Relaxed crystal structures

Tl2Mn3Se6 (C2/m), relaxed in r2SCAN:
{"group": "C2/m", "cell": {"a": 6.462, "b": 11.203, "c": 7.84, "beta": 106.25}, "sites": [["Tl", "4g", 0, 0.1654, 0], ["Mn", "2c", 0, 0, 0.5], ["Mn", "4h", 0, 0.3298, 0.5], ["Se", "4i", 0.2726, 0, 0.3186], ["Se", "8j", 0.2312, 0.1656, 0.6882]]}

Mn3Se4 (Cmmm), relaxed in r2SCAN:
{"group": "Cmmm", "cell": {"a": 7.61, "b": 10.463, "c": 3.73}, "sites": [["Mn", "2a", 0, 0, 0], ["Mn", "4f", 0.25, 0.25, 0.5], ["Se", "4h", 0.2313, 0, 0.5], ["Se", "4i", 0, 0.249, 0]]}

Mn3Se4 (C2/m), relaxed in r2SCAN:
{"group": "I2/m", "cell": {"a": 6.493, "b": 3.732, "c": 12.864, "beta": 108.12}, "sites": [["Mn", "2a", 0, 0, 0], ["Mn", "4i", 0.5044, 0, 0.2502], ["Se", "4i", 0.7672, 0, 0.1329], ["Se", "4i", 0.2548, 0, 0.3748]]}

Mn3AsSe2 (Immm), relaxed in r2SCAN:
{"group": "Immm", "cell": {"a": 3.768, "b": 11.452, "c": 5.351}, "sites": [["As", "2a", 0, 0, 0], ["Se", "4g", 0, 0.3308, 0], ["Mn", "2c", 0.5, 0.5, 0], ["Mn", "4h", 0, 0.341, 0.5]]}

Mn4Se5 (C2/m), relaxed in r2SCAN:
{"group": "C2/m", "cell": {"a": 12.588, "b": 3.762, "c": 9.324, "beta": 120.62}, "sites": [["Mn", "4i", 0.2047, 0, 0.8079], ["Mn", "4i", 0.3997, 0, 0.6046], ["Se", "2c", 0, 0, 0.5], ["Se", "4i", 0.2039, 0, 0.3056], ["Se", "4i", 0.3944, 0, 0.1119]]}

Mn3Se4 (P-1), relaxed in r2SCAN:
{"group": "P-1", "cell": {"a": 3.879, "b": 6.433, "c": 6.754, "alpha": 65, "beta": 76.13, "gamma": 84.3}, "sites": [["Mn", "1a", 0, 0, 0], ["Mn", "2i", 0.3146, 0.2933, 0.4635], ["Se", "2i", 0.1087, 0.4485, 0.7535], ["Se", "2i", 0.3886, 0.0326, 0.2635]]}
